Relaxed structures from a DFT study of the asymmetric 52.2° grain boundary (3 -4 0)/(2 -11 10) (Σ75) in CsCl-type NiAl

They can include metastable forms and reference structures, such as a clean host or a free molecule. Learned potentials proposed many of the starting structures, and made any amorphous part.

A form of the boundary (167 Al and 167 Ni atoms), relaxed in r2SCAN:
334
Lattice="8.5913 0 0.0018 -2.8638 14.3188 0.0124 -2.6457 -0.6055 32.5972" pbc="T T T"
Ni -1.432 7.159 0.012
Ni 1.427 7.154 0.018
Al -0.019 5.161 0.405
Al 2.875 5.162 0.4
Al 5.732 5.16 0.397
Ni 4.297 3.148 0.78
Ni 1.432 3.175 0.775
Ni 7.151 3.165 0.773
Al 0.004 1.161 0.967
Al 2.855 1.156 0.968
Al 5.731 1.156 0.967
Ni -1.427 13.442 1.059
Ni 1.429 13.436 1.062
Ni 4.303 13.449 1.071
Al 0.002 11.42 1.281
Al 2.862 11.424 1.272
Al 5.737 11.423 1.271
Ni -1.428 9.402 1.65
Ni 1.427 9.406 1.632
Ni 4.294 9.421 1.605
Al -0.005 7.423 2.022
Al 2.862 7.429 2.02
Al 5.719 7.429 2.015
Ni 1.42 5.447 2.376
Ni 4.319 5.443 2.39
Ni 7.129 5.434 2.446
Al 0.007 3.447 2.769
Al 2.866 3.445 2.781
Al 5.708 3.445 2.791
Ni 4.294 1.435 2.994
Ni 7.173 1.449 3.027
Ni 1.429 1.457 3.039
Al -2.85 13.731 3.079
Al -0.002 13.735 3.091
Al 2.878 13.738 3.074
Ni -1.424 11.699 3.247
Ni 1.438 11.702 3.249
Ni 4.304 11.713 3.222
Al 0.003 9.7 3.643
Al 2.885 9.695 3.6
Al 5.704 9.71 3.606
Ni -1.452 7.735 4.003
Ni 4.295 7.703 4.041
Ni 1.41 7.683 4.053
Al 2.886 5.715 4.33
Al -0.054 5.712 4.411
Al 5.734 5.698 4.503
Ni 7.184 3.685 4.793
Ni 1.433 3.719 4.854
Ni 4.224 3.743 4.919
Al 5.733 1.766 5.024
Al 0.028 1.727 5.086
Al 2.845 1.733 5.052
Ni -1.456 14 5.105
Ni 4.338 14.033 5.083
Ni 1.477 14.066 5.056
Al 0.044 12.006 5.223
Al 2.887 12.007 5.196
Al 5.733 11.969 5.216
Ni 1.522 9.99 5.549
Ni -1.501 9.932 5.587
Ni 4.289 10 5.645
Al 5.652 8.012 6.004
Al -0.018 7.91 6.107
Al 2.816 8.033 6.075
Ni 1.51 5.932 6.197
Ni 4.158 5.992 6.428
Al 5.684 3.915 6.854
Al -0.038 4.198 6.873
Al 5.795 0.048 7.042
Al 0.041 14.183 7.028
Ni 4.261 1.905 7.079
Ni 7.261 2.095 7.117
Ni -1.426 12.159 7.088
Ni 4.287 12.273 7.093
Al 0.024 -0.117 7.205
Al 2.844 3.957 7.179
Ni 1.599 12.369 7.172
Ni 1.426 1.935 7.255
Al 0.095 10.343 7.309
Al 2.849 10.383 7.638
Al 5.531 10.377 7.816
Ni -1.587 8.404 7.9
Al 5.966 6.278 7.972
Ni -0.162 6.432 8.079
Ni 4.188 8.307 8.116
Al 2.395 6.482 8.261
Ni 1.314 8.668 8.322
Ni -1.426 4.147 8.898
Ni 4.325 -0.075 9.093
Ni -1.195 10.347 9.126
Al 0.083 12.271 9.059
Al 5.816 1.907 9.206
Ni -2.486 12.642 9.184
Al 3.773 13.183 9.19
Al 1.855 0.461 9.33
Ni -0.469 1.036 9.319
Ni 3.32 2.492 9.405
Al 0.916 3.094 9.447
Al 4.887 4.401 9.762
Ni 2.557 4.945 10.06
Al 0.215 5.586 10.152
Ni -2.095 6.389 10.208
Al 4.119 7.019 10.215
Al -0.578 8.292 10.191
Ni 1.73 7.504 10.413
Ni 5.546 9.053 10.36
Al 3.044 9.628 10.357
Ni 0.662 10.414 10.732
Al -1.866 11.198 11.036
Ni 4.344 11.711 10.987
Al 1.97 12.458 10.999
Ni 6.212 0.215 11.154
Ni -0.421 13.199 11.169
Al -2.854 13.814 11.213
Al 3.867 0.854 11.305
Ni 1.464 1.519 11.441
Al -0.895 2.151 11.454
Ni 5.342 2.783 11.608
Al 3.006 3.399 11.768
Ni 0.659 4.034 11.902
Al -1.743 4.721 11.889
Ni 4.504 5.402 12.012
Al 2.098 6.034 12.203
Ni -0.317 6.743 12.224
Al 5.909 7.45 12.285
Ni 3.524 8.074 12.345
Al 1.139 8.735 12.448
Ni -1.235 9.386 12.518
Al 4.918 10.059 12.648
Ni 2.534 10.748 12.669
Al 0.123 11.467 12.88
Ni -2.334 12.209 13.082
Al 3.868 12.839 13.057
Ni 1.484 13.535 13.154
Al 1.969 -0.128 13.302
Ni -0.42 0.514 13.375
Al 5.815 1.171 13.433
Ni 3.438 1.828 13.584
Al 1.057 2.468 13.707
Ni -1.3 3.137 13.716
Al 4.906 3.811 13.844
Ni 2.514 4.444 13.99
Al 0.125 5.135 14.06
Ni -2.253 5.805 14.099
Al 3.957 6.472 14.21
Ni 1.541 7.135 14.32
Al -0.829 7.813 14.403
Ni 5.369 8.481 14.474
Al 2.991 9.149 14.546
Ni 0.609 9.819 14.625
Al -1.79 10.481 14.75
Ni 4.403 11.165 14.834
Al 2.016 11.832 14.909
Ni -0.389 12.509 15.058
Al -2.779 13.202 15.205
Ni 3.418 13.845 15.247
Al 3.917 0.199 15.365
Ni 1.544 0.879 15.516
Al -0.854 1.537 15.579
Ni 5.355 2.205 15.658
Al 2.976 2.866 15.8
Ni 0.58 3.526 15.9
Al -1.797 4.196 15.948
Ni 4.408 4.862 16.036
Al 2.023 5.532 16.148
Ni -0.367 6.2 16.244
Al -2.751 6.871 16.312
Ni 3.449 7.513 16.367
Al 1.059 8.181 16.463
Ni -1.326 8.851 16.576
Al 4.878 9.517 16.663
Ni 2.501 10.187 16.711
Al 0.106 10.847 16.811
Ni -2.274 11.508 16.954
Al 3.936 12.177 17.033
Ni 1.538 12.834 17.096
Al -0.835 13.514 17.247
Ni -0.337 -0.131 17.365
Al 5.861 0.511 17.406
Ni 3.471 1.205 17.553
Al 1.066 1.882 17.702
Ni -1.321 2.548 17.777
Al 4.872 3.232 17.862
Ni 2.473 3.895 17.986
Al 0.091 4.564 18.066
Ni -2.287 5.232 18.138
Al 3.911 5.9 18.209
Ni 1.54 6.578 18.291
Al -0.875 7.241 18.401
Ni 5.335 7.908 18.512
Al 2.957 8.579 18.552
Ni 0.567 9.269 18.622
Al -1.824 9.902 18.767
Ni 4.382 10.576 18.896
Al 2.025 11.245 18.905
Ni -0.356 11.885 19.028
Al -2.733 12.542 19.178
Ni 3.502 13.199 19.237
Al 1.113 13.841 19.309
Ni 1.598 0.178 19.457
Ni 5.416 1.505 19.53
Al -0.786 0.875 19.555
Al 2.958 2.246 19.731
Ni 0.548 2.965 19.942
Al -1.836 3.654 19.963
Ni 4.317 4.327 20.093
Al 1.942 4.978 20.163
Ni -0.442 5.639 20.266
Al -2.827 6.263 20.326
Ni 3.399 6.971 20.387
Al 0.984 7.679 20.408
Ni -1.422 8.312 20.6
Al 4.824 8.992 20.723
Ni 2.423 9.679 20.709
Al 0.076 10.314 20.844
Ni -2.26 10.93 21.003
Al 3.977 11.562 21.157
Ni 1.617 12.195 21.17
Al -0.786 12.859 21.306
Al 5.936 -0.101 21.398
Ni 3.502 0.514 21.443
Ni -3.13 13.499 21.457
Al 1.111 1.255 21.613
Ni -1.263 2.002 21.625
Al 4.947 2.515 21.575
Ni 2.419 3.299 21.879
Ni 1.351 6.209 22.198
Al 0.037 4.086 22.254
Ni -2.465 4.66 22.252
Al 3.66 5.421 22.421
Al -1.037 6.694 22.397
Ni 5.177 7.324 22.403
Al 2.867 8.127 22.459
Ni 0.524 8.768 22.552
Al -1.805 9.313 22.849
Al 2.165 10.619 23.164
Ni -0.238 11.221 23.206
Ni 3.551 12.677 23.292
Al 1.227 13.252 23.282
Al -0.691 0.531 23.421
Ni 5.568 1.071 23.427
Al -2.734 11.807 23.406
Ni 4.277 3.367 23.485
Ni -1.243 13.788 23.518
Al 2.998 1.442 23.553
Ni 4.507 9.567 23.713
Ni 1.768 5.045 24.289
Al 0.687 7.232 24.351
Ni -1.106 5.407 24.496
Ni 3.243 7.282 24.533
Al -2.884 7.435 24.639
Ni 4.669 5.309 24.711
Al -2.449 3.336 24.795
Al 0.233 3.33 24.973
Al 2.987 3.37 25.302
Ni 1.483 1.344 25.439
Al 0.238 9.756 25.433
Ni 1.655 11.779 25.357
Al 3.057 13.83 25.406
Ni -1.205 1.44 25.519
Ni 4.508 1.554 25.523
Ni -4.179 11.618 25.494
Ni -1.179 11.809 25.532
Al 3.041 -0.47 25.583
Al -2.713 13.665 25.57
Al 3.119 9.515 25.738
Al -2.603 9.798 25.758
Ni -1.076 7.721 26.183
Ni 1.572 7.781 26.414
Al 0.266 5.681 26.537
Al 3.1 5.804 26.505
Al -2.57 5.701 26.607
Ni -1.208 3.714 26.966
Ni 4.583 3.782 27.024
Ni 1.56 3.723 27.063
Al -2.651 1.745 27.396
Al 0.195 1.706 27.415
Al 3.038 1.708 27.388
Ni -1.256 -0.32 27.529
Ni 4.538 -0.287 27.506
Al 3.054 11.986 27.525
Ni 1.605 -0.353 27.555
Al -2.651 11.948 27.587
Al 0.237 11.98 27.56
Ni -1.143 9.97 27.692
Ni -4.102 10.028 27.819
Ni 1.649 9.994 27.757
Al -2.652 8.016 28.108
Al 3.136 8.001 28.2
Al 0.196 7.999 28.281
Ni -1.214 6.01 28.57
Ni 1.672 6.03 28.558
Ni 4.534 5.978 28.609
Al -2.622 4.003 29.005
Al 0.197 4.018 29.011
Al 3.079 4.013 28.968
Ni -1.222 2.001 29.389
Ni 1.644 2.011 29.363
Ni 4.505 2.015 29.365
Al 0.204 -0.025 29.537
Al 3.083 -0.021 29.521
Al 5.931 -0.018 29.532
Ni -4.091 12.265 29.584
Ni -1.212 12.278 29.617
Ni 1.653 12.256 29.573
Al -2.626 10.268 29.821
Al 0.216 10.268 29.83
Al 3.075 10.267 29.843
Ni -4.048 8.279 30.166
Ni -1.237 8.27 30.221
Ni 1.662 8.266 30.236
Al -2.637 6.285 30.596
Al 0.22 6.284 30.591
Al 3.087 6.29 30.589
Ni -1.213 4.292 31.006
Ni 1.655 4.308 30.979
Ni 4.509 4.311 30.962
Al -2.655 2.29 31.341
Al 0.22 2.29 31.339
Al 3.08 2.293 31.33
Ni -1.221 0.264 31.54
Ni 1.652 0.278 31.549
Ni 4.509 0.271 31.553
Al -2.65 12.557 31.645
Al 0.226 12.557 31.644
Al 3.077 12.552 31.644
Ni -4.069 10.548 31.839
Ni 1.65 10.538 31.837
Ni -1.215 10.566 31.831
Al -2.65 8.554 32.215
Al 0.207 8.551 32.211
Al 3.101 8.552 32.206
Ni 1.654 6.559 32.594
